Relaxed structures from a DFT study of Si on N's site at the intrinsic stacking fault on (111) in GaN (F-43m)

They can include metastable forms and reference structures, such as a clean host or a free molecule. Learned potentials proposed many of the starting structures, and made any amorphous part.

A guest at one site (Ga96N95Si, charge -1), relaxed in r2SCAN:
192
Lattice="9.543 -5.5097 0 0 11.0193 0 0 0 20.7713" pbc="T T T"
Ga 4.77 -2.753 0.003
Ga 7.953 -2.759 0.004
Ga 3.176 0.004 0.004
Ga 1.59 2.751 0.004
Ga 4.772 2.757 0.003
Ga 7.957 2.759 0.004
Ga 0 5.51 0.003
Ga 6.367 5.513 0.004
Ga 1.586 8.269 0.004
N 6.362 0.001 1.943
N 3.181 5.511 1.943
N 4.792 -2.765 1.953
N 7.906 -2.655 1.954
Si 0 0.002 1.951
N 3.29 -0.007 1.954
N 4.751 2.745 1.953
N 7.89 2.666 1.954
N 1.637 2.855 1.954
N 0 5.535 1.953
N 6.253 5.502 1.954
N 1.652 8.176 1.954
Ga 6.386 -3.685 2.596
Ga 4.827 -0.942 2.604
Ga 7.946 -0.856 2.604
Ga 3.157 1.824 2.596
Ga 6.312 1.802 2.604
Ga 4.716 4.568 2.604
Ga 1.596 4.654 2.604
Ga 3.23 7.312 2.604
Ga 0 7.376 2.596
Ga 1.785 -1.029 2.685
Ga 0 2.063 2.685
Ga 7.757 4.48 2.684
N 6.373 -3.678 4.554
N 4.791 -0.932 4.565
N 7.956 -0.892 4.565
N 3.17 1.832 4.554
N 6.339 1.829 4.565
N 1.587 4.618 4.565
N 4.751 4.577 4.564
N 3.204 7.338 4.565
N 0 7.36 4.554
N 1.653 -0.953 4.654
N 0 1.911 4.654
N 7.89 4.557 4.654
Ga 7.961 -4.595 5.198
Ga 6.383 -1.841 5.199
Ga 1.581 0.915 5.198
Ga 4.755 0.905 5.199
Ga 7.947 0.941 5.199
Ga 3.16 3.668 5.199
Ga 4.787 6.415 5.199
Ga 1.595 6.451 5.199
Ga 0 9.195 5.198
Ga 3.226 -1.861 5.252
Ga 6.317 3.649 5.251
Ga 0 3.727 5.251
N 7.951 -4.589 7.164
N 3.203 -1.848 7.195
N 6.37 -1.838 7.155
N 1.591 0.92 7.164
N 4.765 0.914 7.155
N 7.95 0.928 7.155
N 0 3.701 7.195
N 3.172 3.672 7.155
N 6.339 3.661 7.195
N 1.592 6.438 7.155
N 4.778 6.423 7.155
N 0 9.183 7.164
Ga 4.79 -2.764 7.812
Ga 7.957 -2.754 7.803
Ga 0 0.001 7.798
Ga 3.178 -0.003 7.803
Ga 6.362 0.001 7.793
Ga 4.753 2.746 7.812
Ga 1.585 2.755 7.803
Ga 7.95 2.761 7.803
Ga 0 5.533 7.812
Ga 3.181 5.511 7.793
Ga 6.365 5.507 7.803
Ga 1.592 8.271 7.803
N 0 0.001 9.749
N 6.362 0.001 9.744
N 3.181 5.511 9.744
N 4.779 -2.758 9.757
N 7.952 -2.753 9.751
N 3.181 0.001 9.751
N 1.59 2.757 9.751
N 4.764 2.752 9.757
N 7.952 2.756 9.751
N 0 5.519 9.757
N 6.361 5.511 9.751
N 1.591 8.266 9.751
Ga 7.952 -4.59 10.388
Ga 3.183 -1.836 10.385
Ga 6.365 -1.833 10.392
Ga 1.59 0.92 10.388
Ga 4.771 0.916 10.392
Ga 7.949 0.921 10.392
Ga 0 3.677 10.385
Ga 3.178 3.676 10.392
Ga 6.36 3.673 10.385
Ga 1.593 6.431 10.392
Ga 4.771 6.426 10.392
Ga 0 9.184 10.388
N 7.951 -4.59 12.333
N 3.179 -1.834 12.329
N 6.36 -1.833 12.337
N 1.591 0.92 12.333
N 4.774 0.92 12.337
N 7.951 0.917 12.337
N 0 3.672 12.329
N 3.182 3.677 12.337
N 6.364 3.675 12.329
N 1.592 6.427 12.337
N 4.768 6.429 12.337
N 0 9.183 12.333
Ga 4.767 -2.751 12.974
Ga 7.952 -2.753 12.973
Ga 0 0.001 12.971
Ga 3.182 0.001 12.973
Ga 6.362 0.001 12.985
Ga 1.591 2.757 12.973
Ga 4.776 2.759 12.974
Ga 7.952 2.755 12.973
Ga 0 5.505 12.974
Ga 3.181 5.511 12.985
Ga 6.361 5.511 12.973
Ga 1.591 8.265 12.973
N 7.949 -2.753 14.915
N 4.76 -2.747 14.915
N 0 0.001 14.913
N 3.183 0.004 14.915
N 6.362 0.001 14.931
N 1.594 2.757 14.915
N 4.783 2.763 14.915
N 7.954 2.753 14.915
N 0 5.497 14.915
N 3.181 5.511 14.931
N 6.359 5.514 14.915
N 1.589 8.262 14.915
Ga 6.349 -3.665 15.553
Ga 1.593 -0.918 15.556
Ga 4.768 -0.914 15.578
Ga 7.952 -0.921 15.578
Ga 0 1.841 15.556
Ga 3.194 1.845 15.553
Ga 6.366 1.84 15.578
Ga 1.591 4.588 15.578
Ga 4.775 4.595 15.578
Ga 7.95 4.591 15.556
Ga 0 7.333 15.553
Ga 3.177 7.349 15.578
N 6.335 -3.656 17.483
N 1.593 -0.918 17.493
N 4.766 -0.912 17.521
N 7.951 -0.924 17.521
N 0 1.841 17.493
N 6.369 1.84 17.521
N 3.208 1.854 17.483
N 1.592 4.585 17.521
N 4.777 4.598 17.521
N 7.95 4.591 17.493
N 0 7.316 17.483
N 3.174 7.35 17.521
Ga 7.925 -4.574 18.108
Ga 1.618 0.936 18.108
Ga 0 9.152 18.108
Ga 3.175 -1.831 18.177
Ga 6.355 -1.835 18.174
Ga 4.776 0.926 18.174
Ga 7.956 0.913 18.173
Ga 0 3.667 18.177
Ga 3.188 3.675 18.174
Ga 6.369 3.678 18.177
Ga 1.588 6.423 18.174
Ga 4.767 6.435 18.174
N 7.897 -4.558 20.02
N 1.646 0.952 20.02
N 0 9.12 20.02
N 3.178 -1.833 20.122
N 6.356 -1.833 20.115
N 4.776 0.924 20.115
N 7.953 0.913 20.115
N 0 3.671 20.122
N 3.187 3.677 20.115
N 6.365 3.676 20.122
N 1.589 6.423 20.115
N 4.767 6.433 20.115
Ga 0 0.001 20.527
Ga 6.362 0.001 20.768
Ga 3.181 5.511 20.768

A guest at one site (Ga96N95Si, charge -1), relaxed in r2SCAN:
192
Lattice="9.543 -5.5097 0 0 11.0193 0 0 0 20.7713" pbc="T T T"
Ga 7.977 -2.768 -0.002
Ga 6.418 -0.024 0.007
Ga 9.537 0.062 0.007
Ga 4.747 2.742 -0.002
Ga 7.903 2.72 0.007
Ga 6.306 5.486 0.007
Ga 3.187 5.571 0.007
Ga 4.821 8.23 0.007
Ga 1.591 8.294 -0.002
Ga 3.376 -0.111 0.088
Ga 1.591 2.981 0.088
Ga 9.348 5.398 0.088
N 4.795 -2.763 1.967
N 7.964 -2.76 1.956
N 6.382 -0.015 1.967
N 4.76 2.749 1.956
N 7.929 2.746 1.967
N 0.004 5.536 1.967
N 3.177 5.536 1.967
N 6.342 5.495 1.967
N 1.591 8.278 1.956
N 3.244 -0.035 2.057
N 1.591 2.828 2.057
N 9.48 5.474 2.057
Ga 1.591 -0.907 2.601
Ga 7.974 -0.924 2.602
Ga 0.009 1.832 2.601
Ga 3.172 1.832 2.601
Ga 6.346 1.823 2.602
Ga 9.538 1.859 2.602
Ga 4.75 4.586 2.602
Ga 6.378 7.332 2.602
Ga 3.186 7.369 2.602
Ga 4.817 -0.943 2.655
Ga 1.591 4.645 2.655
Ga 7.907 4.566 2.655
N 6.37 -3.679 4.558
N 1.591 -0.918 4.568
N 4.795 -0.931 4.598
N 7.962 -0.92 4.558
N -0.001 1.838 4.568
N 3.182 1.838 4.568
N 6.355 1.831 4.558
N 9.541 1.847 4.558
N 1.591 4.619 4.598
N 4.762 4.589 4.558
N 7.93 4.579 4.598
N 3.183 7.357 4.558
Ga 7.956 -4.595 5.205
Ga 3.183 -1.83 5.205
Ga 6.381 -1.846 5.213
Ga 1.591 0.919 5.2
Ga 4.768 0.915 5.205
Ga 7.953 0.919 5.191
Ga 0.006 3.673 5.205
Ga 3.175 3.673 5.205
Ga 6.343 3.663 5.213
Ga 9.541 3.68 5.205
Ga 4.772 6.429 5.191
Ga 1.591 6.451 5.213
N 7.953 0.919 7.143
N 4.772 6.429 7.143
N 7.952 -4.591 7.156
N 3.182 -1.836 7.156
N 6.37 -1.84 7.16
N 1.591 0.919 7.154
N 4.772 0.919 7.156
N 0 3.675 7.156
N 3.181 3.675 7.156
N 6.355 3.67 7.16
N 1.591 6.438 7.16
N 0 9.184 7.156
Ga 4.773 -2.756 7.792
Ga 7.957 -2.756 7.801
Ga 0 0.001 7.795
Ga 3.181 0.001 7.795
Ga 6.364 0.001 7.792
Ga 1.591 2.756 7.795
Ga 4.767 2.753 7.801
Ga 7.951 2.754 7.792
Ga -0.001 5.513 7.792
Ga 3.182 5.513 7.792
Ga 6.36 5.51 7.792
Ga 1.591 8.27 7.801
N 7.952 -2.753 9.744
N -0.001 0 9.74
N 3.182 0 9.74
N 6.364 0.002 9.737
N 9.541 0.002 9.737
N 1.591 2.757 9.74
N 4.773 2.756 9.744
N 7.953 2.753 9.737
N 3.184 5.512 9.737
N 6.36 5.512 9.737
N 1.591 8.264 9.744
N 4.772 8.263 9.737
Ga 7.95 -4.591 10.381
Ga 3.183 -1.837 10.381
Ga 6.358 -1.833 10.38
Ga 1.591 0.919 10.38
Ga 4.774 0.919 10.381
Ga 7.953 0.919 10.388
Ga -0.001 3.676 10.381
Ga 3.182 3.676 10.381
Ga 6.366 3.676 10.38
Ga 9.542 3.672 10.381
Ga 1.591 6.424 10.38
Ga 4.772 6.429 10.388
N 7.95 -4.588 12.321
N 6.35 -1.829 12.32
N 9.539 -1.834 12.321
N 1.591 0.919 12.32
N 4.775 0.922 12.321
N 7.953 0.919 12.333
N 3.185 3.675 12.321
N 6.374 3.681 12.32
N 1.591 6.415 12.32
N 4.772 6.429 12.333
N 0.001 9.18 12.321
N 3.18 9.18 12.321
Ga 4.768 -2.753 12.98
Ga 7.94 -2.747 12.956
Ga 3.184 -0.001 12.96
Ga 6.359 0.003 12.98
Ga 1.591 2.759 12.96
Ga 4.784 2.763 12.956
Ga 7.956 2.757 12.98
Ga -0.001 5.507 12.98
Ga 3.182 5.507 12.98
Ga 6.365 5.513 12.98
Ga 9.54 5.509 12.96
Ga 1.591 8.251 12.956
N 4.765 -2.752 14.923
N 7.925 -2.738 14.886
N 3.184 -0.001 14.897
N 6.357 0.006 14.923
N 9.541 -0.006 14.923
N 1.591 2.759 14.897
N 4.799 2.772 14.886
N 7.96 2.758 14.923
N 3.183 5.503 14.923
N 6.368 5.516 14.923
N 9.54 5.509 14.897
N 1.591 8.234 14.886
Ga 9.515 -3.656 15.511
Ga 3.209 1.854 15.511
Ga 1.591 10.07 15.511
Ga 6.358 -3.666 15.576
Ga 4.765 -0.914 15.579
Ga 7.946 -0.917 15.576
Ga 6.366 1.843 15.576
Ga 1.591 4.585 15.579
Ga 4.779 4.593 15.577
Ga 7.959 4.596 15.579
Ga 0.003 7.341 15.576
Ga 3.178 7.341 15.576
N 9.487 -3.64 17.423
N 3.237 1.87 17.423
N 1.591 10.037 17.423
N 6.357 -3.668 17.518
N 4.769 -0.916 17.524
N 7.947 -0.915 17.518
N 6.367 1.841 17.518
N 1.591 4.589 17.524
N 4.778 4.595 17.518
N 7.956 4.594 17.524
N 0.001 7.341 17.518
N 3.18 7.341 17.518
Ga 1.591 0.919 17.931
Ga 7.957 -4.588 18.178
Ga 3.177 -1.833 18.179
Ga 6.361 -1.835 18.177
Ga 4.767 0.922 18.178
Ga 7.953 0.919 18.171
Ga 0.001 3.669 18.178
Ga 3.181 3.669 18.178
Ga 6.363 3.675 18.177
Ga 1.591 6.428 18.177
Ga 4.772 6.429 18.171
Ga 0.004 9.187 18.178
N 6.383 -1.848 20.126
N 9.497 -1.737 20.128
Si 1.59 0.919 20.126
N 4.881 0.91 20.128
N 7.953 0.919 20.117
N 9.481 3.584 20.128
N 6.341 3.662 20.126
N 3.228 3.773 20.128
N 4.772 6.429 20.117
N 7.844 6.42 20.128
N 1.591 6.453 20.126
N 3.243 9.094 20.128
